Relaxed structures: BeMg on amorphous HfO2

The learned potential PET-MAD made the oxide and the electrode by melting and quenching. DFT then relaxed the atoms toward forces of 0.1 eV/Å.

A periodic stack of oxide and electrode (Be39Hf42Mg38O84), relaxed in r2SCAN:
203
Lattice="10.5 0 0 0 10.5 0 0 0 26.9313" pbc="T T T"
O 8.63 3.409 0.179
Hf 3.693 6.048 0.215
Hf 5.16 0.459 0.444
O 1.03 2.507 0.9
Hf 6.678 7.374 1.031
O 6.717 9.541 0.953
O 10.42 8.083 1.203
O 0.498 5.062 1.51
O 8.838 1.147 1.632
O 5.334 5.989 1.589
O 3.212 4.545 1.691
O 2.945 7.153 1.78
O 4.346 9.786 1.937
O 1.588 10.128 1.919
Hf 10.108 9.993 1.995
O 5.69 1.457 2.223
O 8.3 6.784 2.244
Hf 1.691 3.567 2.565
Hf 10.28 6.561 2.57
Hf 2.831 8.916 2.914
O 6.261 7.961 2.984
Hf 6.441 9.966 3.053
Hf 4.068 5.718 3.186
O 8.579 9.247 3.222
Hf 8.858 2.221 3.414
O 10.419 3.537 3.546
O 2.626 2.017 3.572
O 0.999 7.762 3.695
O 10.273 0.605 3.789
Hf 4.632 2.056 3.803
O 5.035 4.087 3.973
O 2.35 4.961 4.14
O 7.529 0.938 4.176
O 3.977 7.503 4.25
O 9.368 5.958 4.336
Hf 7.813 7.403 4.272
O 4.922 0.11 4.426
O 7.749 3.63 4.391
O 2.135 9.816 4.752
O 6.961 9.172 5.172
Hf 1.242 1.222 5.26
O 6.326 6.33 5.304
Hf 8.861 10.237 5.293
Hf 9.492 4.274 5.496
O 9.415 8.277 5.464
O 9.848 2.213 5.562
Hf 0.988 8.378 5.663
O 5.322 2.243 5.793
Hf 6.237 4.212 5.797
O 2.2 2.837 6.067
Hf 4.58 7.253 6.14
Hf 5.848 0.144 6.281
Hf 2.271 4.869 6.253
O 2.492 7.055 6.356
O 0.202 10.266 6.376
O 4.395 5.173 6.517
O 0.373 5.213 6.667
O 7.769 0.544 6.829
O 8.005 4.557 6.78
Mg 3.733 2.207 7.224
O 5.165 8.88 7.158
Be 4.392 4.68 8.124
Be 7.758 0.858 8.318
Mg 0.181 9.747 8.434
Mg 0.474 6.336 8.452
Mg 7.988 4.769 8.716
Be 5.557 9.222 8.747
Mg 3.108 10.28 8.829
Be 5.841 3.31 8.965
Be 2.509 4.417 9.178
Be 5.456 1.013 9.286
Be 3.81 2.759 9.527
Mg 8.44 7.983 9.503
Mg 1.302 2.146 9.824
Mg 5.701 6.768 9.896
Be 9.312 0.8 10.033
Be 7.295 10.269 10.049
Be 7.287 2.072 10.108
Be 4.577 4.615 10.332
Be 0.866 4.901 10.524
Be 2.898 5.999 10.605
Be 6.808 4.205 10.831
Be 9.265 5.806 10.762
Be 3.801 1.096 10.947
Be 5.299 2.666 10.933
Be 1.119 10.194 10.874
Mg 9.37 3.241 11.105
Mg 0.808 7.534 11.268
Mg 3.785 8.794 11.366
Be 9.476 9.572 11.372
Be 5.968 0.723 11.547
Be 8.132 0.831 11.828
Mg 2.833 3.791 12.05
Be 4.501 6.031 12.084
Mg 6.951 8.899 12.136
Be 10.29 0.889 12.189
Be 6.875 2.626 12.34
Be 5.402 4.147 12.587
Be 4.764 1.96 12.878
Mg 7.46 5.766 12.889
Be 9.285 7.818 12.945
Mg 2.3 0.734 13
Mg 0.081 5.067 13.066
Be 2.625 6.511 13.1
Be 0.423 9.388 13.073
Be 6.907 0.852 13.502
Be 8.866 10.059 13.539
Mg 9.002 2.352 13.95
Mg 5.131 7.733 13.889
Be 0.675 7.318 13.983
Be 4.379 5.298 14.211
Be 7.74 8.125 14.514
Mg 4.787 0.098 14.595
Mg 6.207 2.989 14.889
Be 9.316 6.617 14.876
Mg 2.459 8.703 14.855
Be 9.817 8.689 14.913
Mg 3.232 2.685 15.105
Mg 0.38 0.533 15.329
Mg 1.885 5.472 15.471
Mg 7.674 0.028 15.722
Mg 6.644 5.974 15.843
Be 4.024 6.731 15.873
Mg 9.614 4.356 16.147
Be 0.501 7.48 16.275
Mg 5.434 8.611 16.811
Mg 3.019 0.041 17.09
Be 2.658 7.589 17.246
Mg 8.585 7.805 17.15
Mg 4.241 4.678 17.343
Mg 5.426 1.706 17.623
Mg 1.665 2.903 17.785
Mg 8.77 0.191 18.332
Mg 0.784 9.056 18.431
Mg 0.566 5.926 18.456
Mg 6.201 6.292 19.262
Mg 3.994 8.41 19.603
O 5.433 1.837 19.72
O 8.184 0.401 20.219
Hf 4.085 3.27 20.177
O 0.015 5.508 20.438
O 5.492 9.361 20.659
O 2.816 4.875 20.83
O 7.447 6.833 20.791
O 4.85 6.936 20.758
Hf 1.083 3.798 20.88
Hf 6.345 0.617 21.01
Hf 9.988 0.345 21.141
O 2.714 2.317 21.322
O 10.218 2.347 21.353
O 5.285 4.297 21.605
O 1.444 10.354 21.619
Hf 9.161 6.322 21.672
O 9.762 8.791 21.868
Hf 6.242 8.007 22.01
Hf 3.896 5.863 22.195
O 8.584 4.474 22.338
O 7.155 1.948 22.375
O 4.866 0.839 22.597
Hf 1.232 8.525 22.578
Hf 2.911 0.825 22.709
O 2.193 6.767 22.758
O 7.006 9.822 22.827
Hf 6.731 3.806 22.873
O 0.929 3.924 22.97
O 9.583 0.678 23.137
O 7.894 7.402 23.309
O 10.299 6.607 23.354
O 4.894 7.434 23.415
O 2.968 9.357 23.362
Hf 9.739 2.767 23.456
O 3.389 4.714 23.845
Hf 8.854 9.278 23.841
Hf 6.397 0.957 24.218
O 5.445 2.856 24.34
Hf 1.365 5.499 24.258
O 0.434 9.09 24.288
O 6.981 5.07 24.419
O 2.45 1.647 24.483
O 7.951 2.626 24.617
O 9.822 4.464 24.792
Hf 8.687 6.277 24.938
Hf 3.93 8.54 25.007
O 7.967 0.039 25.165
Hf 3.653 3.254 25.247
O 5.086 10.226 25.341
O 10.467 2.101 25.497
O 2.515 7.048 25.589
O 9.024 8.161 25.584
O 2.006 4.311 25.938
O 0.147 6.253 26.009
Hf 6.842 3.952 26.088
O 2.344 9.577 26.133
Hf 0.587 8.28 26.213
Hf 1.637 0.984 26.419
O 4.858 4.415 26.413
Hf 8.722 1.373 26.504
O 6.56 1.766 26.516
O 4.994 7.528 26.486
Hf 0.057 4.062 26.714
O 7.569 5.908 26.66
O 3.555 1.685 26.82
O 10.318 10.381 26.835

A periodic stack of oxide and electrode (Be39Hf42Mg38O84), relaxed in r2SCAN:
203
Lattice="10.5 0 0 0 10.5 0 0 0 25.9626" pbc="T T T"
O 0.686 0.875 0.132
Hf 5.562 3.204 0.139
O 6.669 8.928 0.052
Hf 7.171 0.368 0.239
O 9.365 8.03 0.231
O 5.109 1.185 0.351
O 7.51 2.406 0.467
Hf 2.494 7.462 0.705
O 1.148 5.835 0.853
O 3.78 9.09 0.864
O 8.634 10.33 1.643
O 2.6 1.022 1.727
O 4.27 3.152 1.718
O 6.364 4.409 1.736
O 4.103 6.606 1.72
O 7.045 6.99 1.685
Hf 5.465 8.338 1.697
O 10.108 3.476 1.824
Hf 0.559 1.531 2.052
O 1.403 8.229 2.205
Hf 9.838 8.529 2.184
O 6.094 10.226 2.209
Hf 7.943 3.23 2.369
Hf 4.51 1.171 2.576
O 9.514 6.519 2.573
Hf 4.503 4.911 2.701
Hf 0.473 5.076 2.651
O 6.606 1.946 3.107
O 0.298 10.327 3.108
O 2.537 4.683 3.25
Hf 7.745 0.213 3.54
O 9.143 1.773 3.456
Hf 7.496 6.616 3.649
O 5.792 7.957 3.723
O 8.401 8.641 3.686
O 3.791 9.946 3.674
O 1.236 2.358 3.812
O 8.238 4.63 3.819
Hf 1.884 9.291 4.056
O 4.126 2.203 4.311
O 5.629 5.385 4.302
O 0.401 7.89 4.502
O 0.394 5.126 4.744
O 6.256 0.033 5.087
Hf 2.673 3.38 5.059
Hf 10.453 1.434 5.165
O 2.925 7.978 5.25
Hf 4.83 8.849 5.304
O 8.819 0.046 5.429
O 8.395 6.732 5.487
O 1.088 10.293 5.669
Hf 8.894 4.672 5.823
Hf 1.435 6.533 5.8
Hf 9.356 8.485 5.807
O 3.102 5.266 5.86
O 9.546 2.853 6.239
Hf 5.245 1.413 6.306
O 1.586 2.296 6.358
Hf 5.179 5.3 6.358
Be 7.432 10.394 6.398
O 5.38 7.317 6.527
O 3.952 10.457 6.51
O 4.407 3.269 6.6
O 7.043 4.398 6.565
O 0.198 7.569 7.019
Mg 2.12 0.434 7.324
Mg 0.496 3.409 7.71
Mg 6.597 8.313 7.961
Be 6.859 0.856 8.345
Mg 7.444 3.517 8.372
Mg 10.101 6.23 8.449
Mg 4.289 3.262 8.678
Mg 8.996 9.821 8.819
Mg 4.587 0.181 9.35
Be 1.937 2.112 9.459
Mg 3.058 7.923 9.566
Mg 5.512 5.898 9.705
Be 0.219 0.864 10.121
Be 8.394 1.507 10.125
Be 6.197 1.998 10.103
Be 10.414 3.09 10.21
Mg 2.092 4.566 10.235
Be 2.303 0.124 10.459
Be 6.998 10.321 10.453
Mg 8.032 7.59 10.611
Mg 0.362 8.209 10.747
Be 3.572 2.177 10.813
Be 10.305 5.494 10.947
Mg 8.196 3.989 11.279
Be 1.496 2.029 11.471
Be 9.084 10.202 11.492
Mg 5.103 8.915 11.606
Mg 5.327 3.734 11.77
Be 9.838 1.821 11.9
Mg 3.677 6.226 11.99
Be 0.725 0.049 12.165
Be 0.243 3.835 12.316
Mg 7.147 1.458 12.525
Mg 6.443 6.318 12.578
Be 1.212 5.968 12.682
Mg 2.219 8.51 12.844
Mg 3.384 0.75 12.924
Mg 2.798 3.728 13.187
Mg 9.225 6.067 13.269
Be 10.16 8.856 13.313
Mg 7.455 9.192 13.417
Be 0.831 1.949 13.535
Be 9.561 0.446 13.683
Be 9.266 2.82 13.834
Be 7.277 3.92 13.859
Be 4.297 7.752 13.92
Be 1.286 10.374 14.294
Be 2.676 6.27 14.435
Mg 5.082 2.619 14.646
Be 5.016 5.657 14.594
Be 7.197 5.811 14.937
Be 0.57 7.196 14.868
Be 6.074 7.624 14.937
Mg 0.794 4.277 15.128
Be 8.701 4.491 15.316
Mg 4.844 9.873 15.279
Be 0.056 9.239 15.44
Mg 7.53 1.524 15.482
Be 2.258 8.474 15.623
Mg 8.514 7.786 15.803
Mg 10.362 1.353 15.854
Be 4.065 7.178 16.003
Mg 2.732 1.536 16.077
Be 6.634 4.156 16.065
Mg 3.775 4.572 16.55
Be 5.945 6.215 16.496
Be 1.814 6.327 16.45
Be 10.075 5.831 16.808
Be 0.415 7.882 16.992
Be 7.89 5.493 17.198
Mg 9.076 3.299 17.352
Mg 1.031 10.248 17.936
Mg 2.949 7.713 18.359
Mg 1.5 4.867 18.709
Mg 9.092 7.647 18.731
Mg 5.939 6.416 18.891
O 7.024 10.278 19.136
O 9.071 2.905 19.281
Hf 3.684 1.989 19.459
O 1.938 3.021 19.513
O 5.617 2.568 19.617
O 4.622 7.893 19.727
O 0.691 0.501 19.843
Hf 7.468 1.61 19.814
O 3.944 0.145 19.95
Hf 8.603 4.887 20.046
O 2.197 6.35 19.971
O 7.598 6.815 20.023
O 5.011 5.194 20.171
O 0.08 4.743 20.289
Hf 5.584 9.666 20.318
Hf 0.271 2.416 20.42
O 9.828 7.942 20.669
O 7.516 3.597 21.147
Hf 3.827 6.556 21.138
O 9.055 1.152 21.233
Hf 0.106 9.781 21.337
O 6.44 0.834 21.421
O 3.749 2.559 21.533
Hf 5.448 3.735 21.463
Hf 0.794 6.454 21.526
O 1.752 8.649 21.553
Hf 8.063 7.583 21.891
O 6.299 8.666 21.973
O 8.925 5.714 22.105
O 0.968 2.303 22.296
O 3.829 4.857 22.441
O 8.911 9.37 22.506
O 6.275 5.495 22.65
O 1.256 4.941 22.875
O 4.279 7.475 22.931
Hf 7.699 1.213 22.975
Hf 2.595 3.286 23.158
O 0.612 10.244 23.345
O 6.468 2.853 23.353
Hf 7.903 4.41 23.461
O 0.319 7.364 23.514
Hf 2.365 8.253 23.456
O 9.057 2.72 23.564
O 7.833 7.763 23.994
Hf 5.657 8.822 24.009
Hf 4.778 5.649 24.11
O 6.487 0.158 24.183
O 3.824 9.619 24.206
O 2.502 1.563 24.316
Hf 0.239 1.683 24.251
Hf 9.771 8.996 24.405
O 8.915 0.387 24.747
O 4.088 3.887 24.824
Hf 0.66 5.448 24.774
O 2.657 6.521 24.797
O 0.966 3.506 24.867
O 9.101 5.433 24.931
O 6.608 4.911 25.105
O 5.466 7.14 25.266
O 1.548 8.908 25.396
Hf 2.756 0.19 25.743
Hf 7.61 6.753 25.728

A periodic stack of oxide and electrode (Be39Hf42Mg38O84), relaxed in r2SCAN:
203
Lattice="10.5 0 0 0 10.5 0 0 0 26.4424" pbc="T T T"
O 6.432 0.723 0.088
Hf 2.989 0.119 0.186
Hf 0.807 4.481 0.212
O 1.039 0.753 0.27
O 9.523 5.564 0.635
O 7.644 2.849 0.776
Hf 6.072 9.396 0.928
O 7.014 5.425 1.066
O 1.722 6.205 1.141
O 10.21 3.09 1.25
O 4.372 6.156 1.42
O 4.953 2.93 1.458
O 2.469 3.867 1.509
O 7.506 7.857 1.479
O 9.889 9.33 1.473
Hf 10.169 1.057 1.715
Hf 0.964 8.091 1.716
O 4.526 0.25 1.851
O 2.289 9.554 1.886
Hf 6.514 1.689 1.995
Hf 8.564 4.241 1.951
O 7.288 10.309 2.368
Hf 6.136 6.526 2.538
O 5.189 8.365 2.523
Hf 3.422 2.046 2.672
O 1.307 1.499 2.864
Hf 2.997 5.431 2.855
O 8.269 2.27 3.123
Hf 8.616 8.924 3.055
O 2.483 7.473 3.276
O 6.936 4.704 3.498
O 10.318 7.752 3.456
Hf 3.615 9.218 3.478
O 9.726 0.184 3.641
O 9.568 4.813 3.622
O 5.474 1.962 3.823
O 3.7 3.763 3.829
O 7.573 7.337 4.01
O 4.759 6.07 4.145
O 3.4 0.617 4.276
O 1.561 5.408 4.309
Hf 1.031 0.642 4.711
Hf 5.494 3.964 4.836
O 1.734 9.304 4.821
Hf 8.285 5.699 4.942
Hf 1.152 7.348 5.043
Hf 8.383 1.645 5.103
O 7.193 0.091 5.231
Hf 0.365 4.119 5.336
O 4.782 8.993 5.268
Hf 5.271 0.627 5.478
O 1.6 2.472 5.461
O 8.929 3.634 5.838
O 10.054 6.194 5.933
O 6.577 2.585 5.964
O 6.608 5.398 6.016
Hf 4.768 6.998 6.026
O 9.998 0.781 6.074
O 2.855 7.156 6.249
O 4.258 4.595 6.521
O 4.151 1.558 6.862
Hf 2.909 3.165 6.99
O 1.274 4.432 7.041
Be 9.96 6.742 7.447
Mg 7.331 3.928 7.456
Mg 10.005 9.768 7.467
Be 4.537 5.006 8.101
Mg 2.23 7.725 8.117
Mg 7.257 10.129 8.774
Mg 4.761 1.512 8.859
Mg 0.999 4.699 8.925
Mg 6.554 6.55 9.085
Be 9.007 5.352 9.212
Be 3.303 3.649 9.545
Mg 9.147 2.441 9.55
Be 5.478 4.033 9.759
Mg 1.912 1.491 10.11
Mg 4.82 9.11 10.068
Mg 10.41 7.116 10.2
Be 7.533 4.3 10.328
Mg 3.309 6.022 10.63
Mg 9.807 10.247 10.552
Mg 6.646 1.702 11.15
Be 9.91 4.517 11.086
Mg 2.046 8.94 11.056
Be 1.749 3.918 11.19
Be 8.421 6.016 11.349
Mg 7.559 8.515 11.361
Be 0.076 2.388 11.63
Mg 4.295 3.267 11.899
Mg 5.998 5.744 11.905
Be 0.861 0.437 12.443
Mg 3.724 0.477 12.429
Be 8.825 1.286 12.404
Be 10.359 8.288 12.427
Be 1.905 2.424 12.767
Be 1.66 6.691 12.762
Be 0.525 4.091 12.883
Be 10.059 6.015 12.889
Mg 4.324 7.986 12.874
Mg 8.193 3.924 13.288
Be 2.621 4.592 13.316
Mg 6.634 10.257 13.617
Be 10.293 2.022 13.775
Mg 7.976 7.077 13.833
Be 1.65 9.182 13.775
Mg 9.589 9.986 14.233
Be 3.485 2.571 14.297
Be 5.768 2.147 14.421
Be 1.632 0.93 14.519
Be 0.241 7.483 14.459
Be 1.057 5.368 14.595
Mg 5.233 4.94 14.655
Be 1.271 3.176 14.785
Be 8.308 1.717 14.998
Mg 2.832 7.041 15.285
Mg 3.885 10.302 15.331
Be 2.874 4.315 15.537
Be 9.736 5.864 15.518
Mg 5.778 7.896 15.56
Be 6.916 3.266 15.94
Be 7.641 5.495 15.946
Be 10.355 1.874 16.023
Be 9.136 3.838 16.028
Be 4.671 2.926 16.16
Be 0.852 4.372 16.525
Mg 1.026 9.579 16.458
Mg 6.448 0.605 16.552
Mg 8.687 8.128 16.555
Be 9.014 0.225 16.705
Mg 2.397 2.015 16.82
Be 8.369 2.184 17.231
Be 7.719 4.182 17.69
Mg 0.799 6.633 17.66
Mg 3.488 4.747 17.922
Mg 3.708 8.114 17.919
Mg 6.179 6.087 17.997
Mg 10.076 3.544 18.554
Be 6.571 2.87 18.662
Mg 9.227 10.341 19.271
O 1.057 6.872 19.723
O 3.887 8.276 19.888
O 3.298 4.418 19.96
O 6.611 6.624 19.995
O 0.706 10.247 20.002
O 6.111 2.432 20.078
O 0.916 2.944 20.057
O 9.649 4.889 20.099
Hf 7.744 4.799 20.477
Hf 1.239 4.97 20.516
Hf 4.417 6.349 20.608
O 9.102 8.673 20.586
Hf 0.659 8.421 20.865
O 9.111 1.165 20.992
O 6.346 10.038 20.975
Hf 0.611 1.377 21.14
Hf 4.41 3.013 21.053
O 3.376 1.101 21.178
Hf 7.314 8.102 21.284
Hf 4.257 9.665 21.28
O 5.437 4.824 21.692
Hf 7.185 1.416 21.789
O 2.735 6.04 21.769
O 5.203 7.756 22.044
O 7.678 3.479 22.096
O 8.083 6.203 22.138
O 2.241 9.158 22.057
O 5.352 1.949 22.549
O 0.599 4.806 22.46
O 0.29 7.605 22.708
O 3.287 3.427 22.89
O 1.294 1.622 22.991
O 7.306 8.667 23.198
O 4.525 9.98 23.288
Hf 3.437 1.327 23.431
Hf 6.625 4.742 23.498
Hf 9.762 6.028 23.519
Hf 2.4 5.131 23.554
O 7.667 0.762 23.664
O 10.401 9.993 23.93
Hf 1.571 8.706 23.993
Hf 5.42 8.29 24.09
O 3.221 7.301 24.169
O 8.284 5.183 24.615
Hf 8.568 9.564 24.599
O 2.331 10.469 24.62
O 6.018 6.397 24.656
O 9.431 2.76 24.771
O 6.156 3.391 24.797
Hf 0.358 1.427 24.875
O 0.813 5.614 24.852
O 9.269 7.596 24.923
O 4.08 1.524 25.336
Hf 7.62 2.063 25.36
O 1.688 3.037 25.444
O 3.375 5.059 25.439
O 6.942 8.641 25.636
O 9.068 0.541 25.987
Hf 7.828 6.605 26.06
O 1.669 8.273 26.096
O 4.42 8.738 26.124
Hf 3.281 6.93 26.245
Hf 3.769 3.198 26.334

A periodic stack of oxide and electrode (Be39Hf42Mg38O84), relaxed in r2SCAN:
203
Lattice="10.5 0 0 0 10.5 0 0 0 26.1426" pbc="T T T"
O 8.734 8.631 0.106
O 4.491 0.566 0.172
Hf 5.455 4.632 0.23
Hf 2.948 1.991 0.416
Hf 3.261 7.227 0.413
Hf 7.183 7.331 0.642
O 1.023 1.402 0.727
O 6.949 0.057 1.083
O 9.105 6.319 1.146
O 5.253 7.971 1.122
O 8.927 3.112 1.202
O 1.529 6.475 1.297
O 4.005 5.636 1.506
O 2.974 8.953 1.508
O 0.374 9.516 1.566
Hf 7.104 2.129 1.783
O 6.743 5.578 1.77
Hf 4.915 9.917 1.788
O 2.602 3.245 1.989
O 5.345 3.36 1.968
Hf 8.903 9.731 1.985
O 3.244 0.834 2.401
Hf 8.881 4.802 2.412
O 7.636 8.245 2.51
Hf 2.238 5.098 2.739
Hf 1.791 10.032 2.919
O 8.49 0.895 2.996
O 0.223 4.176 3.033
O 5.718 1.164 3.143
O 7.575 3.488 3.307
Hf 5.24 5.269 3.259
Hf 3.994 2.628 3.509
O 4.831 9.287 3.709
O 0.837 0.975 4.037
O 3.406 6.22 4.013
O 9.674 9.134 3.969
O 8.652 5.791 4.236
Hf 7.813 7.719 4.434
Hf 0.61 2.884 4.513
O 5.949 6.901 4.495
O 2.466 3.784 4.604
O 2.18 8.874 4.553
O 5.391 3.828 4.688
O 0.843 6.287 4.777
Hf 5.582 0.238 5.01
Hf 8.933 0.406 4.999
Hf 4.145 7.821 4.981
O 7.332 9.56 5.09
O 3.902 1.352 5.221
O 9.266 2.448 5.152
Hf 7.298 3.318 5.296
O 7.08 1.426 5.722
Hf 0.567 8.322 5.761
Hf 2.269 5.401 6.074
Hf 9.702 5.623 6.112
O 9.012 7.594 6.158
O 0.519 4.033 6.299
O 4.548 9.421 6.265
O 10.171 10.118 6.44
Mg 2.954 0.23 6.595
O 8.04 4.564 6.628
O 3.768 6.623 6.591
O 0.814 6.673 7.096
Be 5.147 9.271 7.697
Be 0.558 10.246 7.747
Mg 3.775 2.818 7.94
Mg 7.805 8.142 7.882
Mg 0.685 3.12 8.188
Mg 4.956 6.453 8.189
Mg 7.892 4.514 8.617
Be 2.376 9.273 8.667
Be 4.268 0.333 9.048
Be 2.017 0.907 8.959
Mg 0.39 7.162 8.955
Be 5.989 1.763 9.1
Be 6.441 10.018 9.185
Be 5.404 4.011 9.422
Mg 8.913 1.112 9.589
Be 4.392 8.756 9.669
Mg 2.584 4.895 9.853
Be 8.427 6.791 10.059
Be 0.694 9.72 10.083
Be 8.626 8.988 10.17
Be 6.378 5.704 10.278
Be 6.465 8.062 10.368
Be 2.514 7.95 10.453
Be 2.855 10.22 10.556
Be 4.453 6.782 10.685
Mg 10.124 4.36 10.792
Mg 4.046 2.136 10.96
Mg 7.102 3.109 11.075
Mg 1.034 1.737 11.268
Mg 6.87 0.125 11.619
Be 4.653 4.826 11.627
Be 8.148 5.622 11.822
Mg 0.114 7.361 11.762
Be 9.573 10.097 11.932
Be 8.103 7.883 12.017
Be 2.715 6.26 12.063
Be 6.194 6.672 12.197
Mg 4.211 8.578 12.328
Be 9.08 1.838 12.412
Be 2.567 3.935 12.375
Mg 1.643 9.773 12.8
Be 6.481 4.581 12.993
Be 8.584 3.954 13.15
Be 1.01 5.302 13.058
Be 4.656 3.3 13.335
Be 0.347 3.224 13.431
Be 6.93 2.291 13.543
Mg 4.524 0.612 13.603
Be 2.299 2.079 13.69
Be 7.674 6.258 13.768
Be 8.499 0.299 13.865
Be 0.111 1.053 13.879
Mg 6.581 8.756 13.97
Mg 4.754 5.994 14.198
Mg 9.659 8.533 14.278
Be 8.949 2.298 14.582
Mg 1.961 7.318 14.584
Be 6.761 0.725 15.042
Mg 2.438 4.339 15.012
Mg 9.876 5.361 15.013
Mg 7.093 4.136 15.469
Be 9.729 0.282 15.704
Mg 1.97 10.427 15.664
Mg 4.654 2.317 15.947
Be 7.962 9.671 15.92
Mg 7.404 7.085 16.276
Mg 0.411 2.581 16.371
Mg 5.327 9.786 16.55
Mg 7.946 1.582 16.983
Mg 4.558 5.439 17.201
Mg 10.167 8.588 17.259
Mg 1.316 5.484 17.919
Mg 3.087 8.193 17.936
Mg 8.786 4.913 18.037
Mg 2.546 1.565 18.582
O 8.685 1.691 18.777
Mg 6.085 7.848 18.914
O 10.397 9.07 19.231
Hf 10.168 0.501 19.572
O 7.794 4.405 19.716
O 3.364 8.208 20.037
O 5.736 2.503 20.139
O 1.474 5.899 20.092
O 3.405 0.916 20.335
Hf 7.683 2.523 20.286
O 5.642 6.289 20.273
Hf 10.373 7.295 20.328
O 5.999 9.368 20.254
Hf 3.639 6.184 20.43
O 8.302 7.696 20.535
O 3.207 4.18 20.571
O 8.526 0.194 20.856
Hf 1.007 4.034 20.974
Hf 7.488 5.844 21.13
Hf 4.171 9.71 21.068
O 9.758 2.831 21.283
Hf 4.224 2.608 21.363
O 9.607 5.593 21.364
O 0.498 0.487 21.498
Hf 7.352 9.1 21.715
O 0.741 7.841 21.958
O 7.349 1.913 22.242
O 2.233 2.756 22.362
O 3.631 6.594 22.522
Hf 9.315 1.21 22.561
O 6.909 7.215 22.584
O 2.746 9.438 22.626
O 5.407 9.2 22.739
Hf 1.954 0.833 22.848
O 4.126 1.004 22.769
O 7.549 4.611 22.788
O 1.045 4.796 22.878
O 4.903 3.629 23.033
O 8.411 9.961 23.341
Hf 9.545 4.926 23.416
Hf 2.039 7.654 23.388
Hf 6.683 2.937 23.821
Hf 5.439 7.175 23.945
O 0.251 0.942 24.053
O 8.952 2.778 24.09
Hf 2.849 4.359 24.128
O 9.57 6.724 24.107
O 6.283 0.939 24.439
Hf 4.518 10.282 24.366
O 3.777 8.291 24.764
O 2.516 0.4 24.877
O 1.944 6.122 24.892
O 4.309 5.74 24.991
O 1.036 8.405 25.109
O 6.331 8.677 25.088
O 1.668 3.136 25.198
Hf 7.656 10.165 25.195
O 6.669 6.064 25.301
O 10.139 4.673 25.442
O 4.062 3.342 25.547
Hf 0.65 10.257 25.748
Hf 10.169 2.678 25.779
O 6.755 3.138 25.899
Hf 0.02 6.643 25.864
O 9.256 0.624 26.105
